Relaxed structures: I4/mcm CoSn2(110) on P42/mnm MgSb2O6(101)

4 cells of CoSn2(110) on 2 of MgSb2O6(101), with [1-10] along [010]; the film is strained by +4.6% and −4.4% in the plane and +0.5% along its normal. The learned potential PET-MAD placed the film on the substrate, for up to three pairs of terminations. DFT then relaxed up to 6 Å on each side of the interface, with the rest of the substrate held and the rest of the film rigid, and the same atoms of each slab alone.

The strained slab of I4/mcm CoSn2(110) alone (24 Co and 48 Sn atoms), relaxed in r2SCAN+rVV10:
72
Lattice="9.3006 0 0 0 10.3565 0 0 0 25.6" pbc="T T F"
Sn 0.627 1.046 6.818
Sn 3.72 1.046 6.819
Sn 5.277 3.635 6.818
Sn 8.37 3.635 6.819
Sn 0.627 6.224 6.818
Sn 3.72 6.224 6.819
Sn 5.277 8.813 6.818
Sn 8.37 8.813 6.819
Sn 6.824 1.046 8.161
Sn 2.174 3.635 8.161
Sn 6.824 6.224 8.161
Sn 2.174 8.813 8.161
Co 4.497 2.341 9.116
Co 9.151 2.342 9.116
Co 4.5 4.931 9.116
Co 9.147 4.931 9.116
Co 4.497 7.52 9.116
Co 9.151 7.52 9.116
Co 4.5 10.109 9.116
Co 9.147 10.109 9.116
Sn 2.173 1.046 9.73
Sn 6.823 3.635 9.73
Sn 2.173 6.225 9.73
Sn 6.823 8.814 9.73
Sn 5.307 1.047 11.278
Sn 8.34 1.047 11.278
Sn 0.657 3.636 11.278
Sn 3.689 3.636 11.278
Sn 5.307 6.225 11.278
Sn 8.34 6.225 11.278
Sn 0.657 8.814 11.278
Sn 3.689 8.814 11.278
Sn 2.173 1.047 12.741
Sn 6.823 3.636 12.741
Sn 2.173 6.226 12.741
Sn 6.823 8.815 12.741
Co 4.497 2.341 13.497
Co 9.149 2.342 13.496
Co 4.499 4.931 13.496
Co 9.147 4.93 13.497
Co 4.497 7.52 13.497
Co 9.149 7.52 13.496
Co 4.499 10.109 13.496
Co 9.147 10.109 13.497
Sn 6.824 1.047 14.32
Sn 2.174 3.636 14.32
Sn 6.824 6.225 14.32
Sn 2.174 8.814 14.32
Sn 0.656 1.047 15.682
Sn 3.694 1.047 15.685
Sn 5.306 3.636 15.682
Sn 8.344 3.636 15.685
Sn 0.656 6.226 15.682
Sn 3.694 6.225 15.685
Sn 5.306 8.815 15.682
Sn 8.344 8.814 15.685
Sn 6.819 1.043 17.394
Sn 2.169 3.632 17.394
Sn 6.819 6.221 17.394
Sn 2.169 8.81 17.394
Co 4.502 2.343 17.744
Co 9.145 2.334 17.745
Co 4.494 4.923 17.745
Co 9.152 4.932 17.744
Co 4.502 7.521 17.744
Co 9.145 7.512 17.745
Co 4.494 10.102 17.745
Co 9.152 10.11 17.744
Sn 2.173 1.042 18.785
Sn 6.823 3.631 18.785
Sn 2.173 6.22 18.785
Sn 6.823 8.809 18.785
